Relaxed surfaces of InCaPtLi (F-43m)

Miller indices refer to the conventional cell with roughly a = 6.8 Å. A slab's termination, or an adsorbate's site, needn't be the most stable one. Unless it was free, the lattice is the bulk crystal's, which may come from another functional.

A (331) slab (7 Ca, 7 In, 7 Li and 7 Pt atoms), relaxed in r2SCAN with the first 10 atoms held:
28
Lattice="4.7991 0 0 2.3996 10.4594 0 0 0 25.53" pbc="T T F"
Pt 2.4 9.358 11.013
In 4.799 7.707 11.403
Li 2.4 6.055 11.792
Ca 4.799 4.404 12.181
Pt 2.4 2.752 12.57
In 4.799 1.101 12.96
Li 4.799 9.909 13.349
Ca 2.4 8.257 13.738
Pt 4.799 6.606 14.127
In 2.4 4.954 14.517
Li 4.799 10.189 6.762
Ca 4.799 3.531 7.448
Pt 2.4 1.849 8.196
In 4.799 0.285 8.256
Ca 2.399 7.319 8.907
Pt 4.798 5.531 9.671
In 2.399 4.058 9.782
Li 4.799 2.32 10.192
Ca 2.399 0.419 10.532
Li 4.8 3.475 14.882
Ca 2.401 1.619 15.158
Pt 4.801 0.065 15.695
In 4.8 8.842 15.981
Pt 2.4 3.651 16.928
Ca 4.8 5.638 16.932
In 4.799 2.315 17.425
Li 2.399 8.754 17.527
Li 2.397 0.611 17.933

A (111) slab (4 Ca, 4 In, 4 Li and 4 Pt atoms), relaxed in r2SCAN with the first 6 atoms held:
16
Lattice="4.7991 0 0 -2.3996 4.1562 0 0 0 29.7142" pbc="T T F"
Pt 0 0 12.408
In 0 2.771 13.388
Li 2.4 1.385 14.367
Ca 0 0 15.347
Pt 0 2.771 16.327
In 2.4 1.385 17.306
Ca 0 2.771 7.342
Pt 2.4 1.385 8.646
In 0 0 9.266
Li 0 2.771 10.269
Ca 2.4 1.385 11.434
Li 0 0 18.166
Ca 0 2.771 19.257
Pt 2.4 1.385 20.345
In 0 0 21.063
Li 0 2.771 22.241

A (210) slab (14 Ca, 14 In, 14 Li and 14 Pt atoms), relaxed in r2SCAN with the first 20 atoms held:
56
Lattice="6.787 0 0 0 15.1762 0 0 0 25.6433" pbc="T T F"
In 0 6.07 11.304
Ca 3.393 6.07 11.304
Ca 0 13.659 11.304
In 3.393 13.659 11.304
Li 1.697 3.794 12.063
Pt 5.09 3.794 12.063
Pt 1.697 11.382 12.063
Li 5.09 11.382 12.063
In 0 1.518 12.822
Ca 3.393 1.518 12.822
Ca 0 9.106 12.822
In 3.393 9.106 12.822
Pt 1.697 6.829 13.58
Li 5.09 6.829 13.58
Li 1.697 14.417 13.58
Pt 5.09 14.417 13.58
Ca 0 4.553 14.339
In 3.393 4.553 14.339
In 0 12.141 14.339
Ca 3.393 12.141 14.339
Li 1.966 2.405 7.437
Li 6.737 12.399 7.418
Li 3.885 4.637 7.587
Pt 4.659 1.962 7.981
Ca 3.137 14.732 8.216
In 6.641 0.068 8.3
Ca 6.624 7.468 8.313
In 3.344 7.478 8.419
Pt 1.743 5.41 9.201
Pt 5.148 12.966 9.29
Ca 3.302 10.773 9.492
Ca 6.574 3.258 9.616
In 6.679 10.643 9.804
In 3.191 3.073 9.9
Li 4.922 0.794 10.396
Pt 1.567 0.878 10.521
Pt 4.978 8.478 10.542
Li 1.695 8.43 10.579
Pt 1.567 2.157 15.122
Pt 4.978 9.733 15.101
Li 1.695 9.781 15.064
Li 4.922 2.241 15.248
In 3.191 15.138 15.743
In 6.679 7.569 15.839
Ca 6.574 14.953 16.027
Ca 3.302 7.438 16.152
Pt 5.148 5.245 16.353
Pt 1.743 12.801 16.443
In 3.344 10.733 17.225
In 6.641 2.967 17.343
Ca 6.624 10.743 17.33
Ca 3.137 3.479 17.428
Pt 4.659 1.073 17.663
Li 3.885 13.575 18.057
Li 1.966 0.63 18.207
Li 6.737 5.812 18.225

A (221) slab (10 Ca, 10 In, 10 Li and 10 Pt atoms), relaxed in r2SCAN with the first 16 atoms held:
40
Lattice="4.7991 0 0 0 14.3974 0 0 0 26.8972" pbc="T T F"
Li 2.4 6.399 11.469
Pt 0 13.598 11.469
Ca 0 4.799 12.035
In 2.4 11.998 12.035
Pt 2.4 3.199 12.6
Li 0 10.398 12.6
In 0 1.6 13.166
Ca 2.4 8.798 13.166
Li 2.4 0 13.731
Pt 0 7.199 13.731
In 2.4 5.599 14.297
Ca 0 12.798 14.297
Li 0 3.999 14.863
Pt 2.4 11.198 14.863
Ca 2.4 2.4 15.428
In 0 9.598 15.428
Li 2.4 13.934 7.151
Ca 0 3.432 7.449
Pt 2.4 1.81 8.338
In 0 0.266 8.574
Ca 2.4 7.3 8.569
Pt 0 5.674 9.424
Ca 0 11.317 9.609
In 2.4 4.152 9.727
Li 0 2.482 10.304
Pt 2.4 9.603 10.542
Ca 2.4 0.649 10.82
In 0 8.112 10.795
Li 2.4 8.138 15.94
Pt 0 0.898 15.998
Ca 0 6.293 16.465
In 2.4 13.625 16.469
Pt 2.4 4.683 17.25
In 0 3.213 17.587
Ca 2.4 10.518 17.747
Pt 0 8.529 17.951
Li 0 13.755 18.023
Li 2.4 1.68 18.298
In 2.4 7.237 18.612
Li 0 5.573 19.362

A (531) slab (9 Ca, 9 In, 9 Li and 9 Pt atoms), relaxed in r2SCAN with the first 14 atoms held:
36
Lattice="8.3123 0 0 -1.3854 8.1961 0 0 0 25.0581" pbc="T T F"
In 0 4.215 10.665
Pt 6.927 6.791 10.952
Ca 6.927 1.171 11.238
Li 5.542 3.747 11.525
In 4.156 6.323 11.812
Pt 4.156 0.703 12.099
Ca 2.771 3.278 12.386
Li 1.385 5.854 12.672
In 1.385 0.234 12.959
Pt 0 2.81 13.246
Ca 6.927 5.386 13.533
Li 5.542 7.962 13.82
In 5.542 2.342 14.106
Pt 4.156 4.918 14.393
Li 0.41 7.334 6.436
Li 5.31 0.882 7.388
Ca 1.236 3.463 7.747
Pt 2.497 0.973 7.962
In 8.226 0.206 8.38
Ca 5.543 5.308 8.817
Pt 6.9 2.611 8.913
In 4.222 2.268 9.552
Ca 1.503 7.164 9.832
Pt 2.807 4.611 10.038
Li 1.468 1.654 10.311
Ca 2.682 7.321 14.772
Li 2.74 1.814 14.931
In 1.418 4.342 15.164
Pt -0.239 7.502 15.48
Ca -0.283 1.727 16.173
In 5.538 6.704 16.331
Pt 5.211 0.975 16.458
Ca 4.275 3.692 16.974
Li -0.099 5.723 17.263
In 2.722 0.412 17.405
Li 4.033 7.767 18.536

A (210) slab (7 Ca, 7 In, 7 Li and 7 Pt atoms), relaxed in r2SCAN with the first 12 atoms held:
28
Lattice="6.787 0 0 -3.3935 7.5881 0 0 0 24.8845" pbc="T T F"
Pt 1.697 0.759 10.545
Li 5.09 0.759 10.545
In 0 6.07 11.304
Ca 3.393 6.07 11.304
Pt -1.697 3.794 12.063
Li 1.697 3.794 12.063
In 0 1.518 12.822
Ca 3.393 1.518 12.822
Li -1.697 6.829 13.58
Pt 1.697 6.829 13.58
Ca 0 4.553 14.339
In 3.393 4.553 14.339
Li 2.062 2.455 7.439
Li 3.939 4.648 7.632
Pt 4.797 1.937 8
Ca -0.101 7.155 8.23
In 6.743 0.004 8.316
Pt 1.848 5.281 9.207
Ca -0.126 3.199 9.66
In 3.29 2.996 9.922
Pt 1.506 2.062 15.117
Li 5.104 2.145 15.059
In -0.139 7.538 15.846
Ca 3.264 7.349 16.194
Pt -1.688 5.124 16.393
In -0.102 3.058 17.223
Ca 3.171 3.09 17.311
Li -0.057 5.84 18.213

A (110) slab (7 Ca, 7 In, 7 Li and 7 Pt atoms), relaxed in r2SCAN with the first 12 atoms held:
28
Lattice="4.7991 0 0 0 6.787 0 0 0 29.4174" pbc="T T F"
In 0 0 12.309
Pt 2.4 1.697 12.309
Ca 0 3.393 12.309
Li 2.4 5.09 12.309
Ca 2.4 0 14.709
Li 0 1.697 14.709
In 2.4 3.393 14.709
Pt 0 5.09 14.709
In 0 0 17.108
Pt 2.4 1.697 17.108
Ca 0 3.393 17.108
Li 2.4 5.09 17.108
Li 2.4 0.235 5.788
In 0 0.713 7.185
Ca 0 4.001 7.392
Pt 2.4 1.959 7.72
Li 0 1.979 9.701
Ca 2.4 6.726 9.662
In 2.4 3.472 9.954
Pt 0 5.022 10.124
Pt 0 5.022 19.294
In 2.4 3.472 19.464
Li 0 1.979 19.716
Ca 2.4 6.726 19.755
Pt 2.4 1.959 21.698
Ca 0 4.001 22.025
In 0 0.713 22.232
Li 2.4 0.235 23.63

A (310) slab (10 Ca, 10 In, 10 Li and 10 Pt atoms), relaxed in r2SCAN with the first 12 atoms held:
40
Lattice="6.787 0 0 0 10.7312 0 0 0 25.7512" pbc="T T F"
In 0 2.146 11.802
Ca 3.393 2.146 11.802
Pt 1.697 7.512 11.802
Li 5.09 7.512 11.802
Li 1.697 0 12.876
Pt 5.09 0 12.876
Ca 0 5.366 12.876
In 3.393 5.366 12.876
Pt 1.697 3.219 13.949
Li 5.09 3.219 13.949
In 0 8.585 13.949
Ca 3.393 8.585 13.949
Li 6.74 7.858 7.135
In 6.652 0.013 7.647
Ca 3.151 10.593 7.679
Ca 6.682 3.44 8.312
In 3.386 3.169 8.738
Pt 5.138 8.79 8.884
Ca 3.32 6.557 9.351
Pt 1.466 1.386 9.548
In 6.682 6.499 9.706
Li 5.19 1.069 9.755
Li 1.626 4.338 10.726
Pt 5.078 4.298 10.666
Ca 0.223 9.65 10.684
In 3.46 9.63 10.855
Pt 5.204 6.442 14.77
In 3.248 1.092 14.944
Ca 6.635 0.914 15.223
Li 1.319 6.614 15.308
Pt 1.706 9.638 15.907
In 6.746 4.191 15.97
Ca 3.426 4.679 16.2
Pt 4.807 2.355 16.773
Ca 6.228 7.794 17.212
Li 2.046 2.264 17.375
Li 3.796 10.655 17.49
In 2.851 7.852 17.559
Pt 1.292 5.673 17.721
Li 6.104 3.833 18.632

A (311) slab (7 Ca, 7 In, 7 Li and 7 Pt atoms), relaxed in r2SCAN with the first 10 atoms held:
28
Lattice="4.7991 0 0 -2.3996 7.9584 0 0 0 28.8329" pbc="T T F"
In 0 0 12.114
Pt 2.4 5.064 12.626
Ca 2.4 2.17 13.137
Li 0 7.235 13.649
In 0 4.341 14.161
Pt 0 1.447 14.672
Ca 2.4 6.511 15.184
Li 2.4 3.617 15.695
In 2.4 0.723 16.207
Pt 0 5.788 16.719
Li 2.4 4.903 7.48
In 0 7.054 8.218
Ca 0 1.507 8.694
Pt 0 4.434 8.861
Li 2.4 6.43 9.675
In 2.4 3.54 10.015
Pt 2.4 0.707 10.488
Ca 0 5.774 11.231
Li 0 2.786 11.397
Ca 0 2.86 17.194
Li 2.4 7.853 17.809
In 2.4 5.046 18.126
Pt 2.4 2.323 18.814
Ca 0 7.487 19.538
Li 0 4.541 19.587
In 0 1.587 20.281
Pt 2.4 6.508 20.366
Ca 2.4 3.664 21.351

A (310) slab (10 Ca, 10 In, 10 Li and 10 Pt atoms), relaxed in r2SCAN with the first 16 atoms held:
40
Lattice="6.787 0 0 0 10.7312 0 0 0 24.678" pbc="T T F"
Pt 1.697 1.073 10.729
Li 5.09 1.073 10.729
In 0 6.439 10.729
Ca 3.393 6.439 10.729
Li 1.697 4.292 11.802
Pt 5.09 4.292 11.802
Ca 0 9.658 11.802
In 3.393 9.658 11.802
In 0 2.146 12.876
Ca 3.393 2.146 12.876
Pt 1.697 7.512 12.876
Li 5.09 7.512 12.876
Li 1.697 0 13.949
Pt 5.09 0 13.949
Ca 0 5.366 13.949
In 3.393 5.366 13.949
Li 2.103 3.269 7.127
Ca 6.719 7.435 7.535
Li 4.415 4.711 7.571
In 3.399 7.431 7.693
Pt 4.962 2.111 7.957
Ca 3.304 10.725 8.348
In 6.738 0.085 8.621
Pt 1.802 5.463 8.697
Ca 6.768 3.342 9.583
Pt 5.083 8.673 9.647
Li 1.652 8.631 9.716
In 3.299 3.215 9.75
In 6.693 8.589 14.928
Pt 1.689 3.131 15.031
Li 5.046 3.173 14.962
Ca 3.374 8.462 15.095
Pt 5.195 6.341 15.981
In 3.345 0.988 16.057
Ca 6.698 1.079 16.33
Pt 1.568 9.693 16.721
In 0.006 4.373 16.986
Ca 3.326 4.369 17.143
Li 1.021 7.093 17.107
Li 5.496 8.535 17.551

A (511) slab (16 Ca, 16 In, 16 Li and 16 Pt atoms), relaxed in r2SCAN with the first 26 atoms held:
64
Lattice="9.5982 0 0 -2.3996 12.4685 0 0 0 25.4692" pbc="T T F"
In 0 0 10.775
In 4.799 0 10.775
Li 0 7.389 11.102
Li 4.799 7.389 11.102
Ca 2.4 2.309 11.428
Ca 7.199 2.309 11.428
Pt 2.4 9.698 11.755
Pt 7.199 9.698 11.755
In 0 4.618 12.082
In 4.799 4.618 12.082
Li 0 12.007 12.408
Li 4.799 12.007 12.408
Ca 2.4 6.927 12.735
Ca 7.199 6.927 12.735
Pt 0 1.847 13.061
Pt 4.799 1.847 13.061
In 0 9.236 13.388
In 4.799 9.236 13.388
Li 2.4 4.156 13.714
Li 7.199 4.156 13.714
Ca 2.4 11.545 14.041
Ca 7.199 11.545 14.041
Pt 0 6.465 14.367
Pt 4.799 6.465 14.367
In 2.4 1.385 14.694
In 7.199 1.385 14.694
Li 2.394 8.556 6.964
Ca 4.795 0.631 7.634
Li 0.01 0.625 7.947
In 2.43 3.133 8.272
In 7.167 3.154 8.282
Pt 0.072 8.119 8.32
Pt 4.723 8.136 8.312
Ca 0.013 5.452 8.595
Ca 4.78 5.466 8.559
Pt 2.408 0.656 9.313
Pt 7.191 0.672 9.308
In 7.194 7.815 9.448
In 2.401 7.778 9.616
Li 0.006 2.614 9.725
Li 4.794 2.734 9.877
Ca 0.008 10.3 9.904
Ca 4.792 10.308 9.906
Pt 2.4 5.003 10.423
Pt 7.189 5.042 10.41
Li 2.438 8.684 15.023
Li 7.169 8.686 15.016
Ca 4.803 3.798 15.215
Ca -0.02 3.58 15.642
Pt 4.818 10.818 15.743
Pt 0.049 10.851 15.701
In 2.417 5.908 16.031
In 7.198 5.925 16
Li 4.601 1.223 16.617
Pt 2.586 3.218 16.634
Pt 6.947 3.163 16.755
Ca 0.02 8.129 16.819
Ca 4.819 8.114 16.895
In 7.285 10.644 17.11
In 2.403 10.714 17.12
Li 1.963 0.496 17.404
Ca 7.478 0.479 17.775
Li 4.698 3.747 18.209
Li 7.832 4.665 18.524
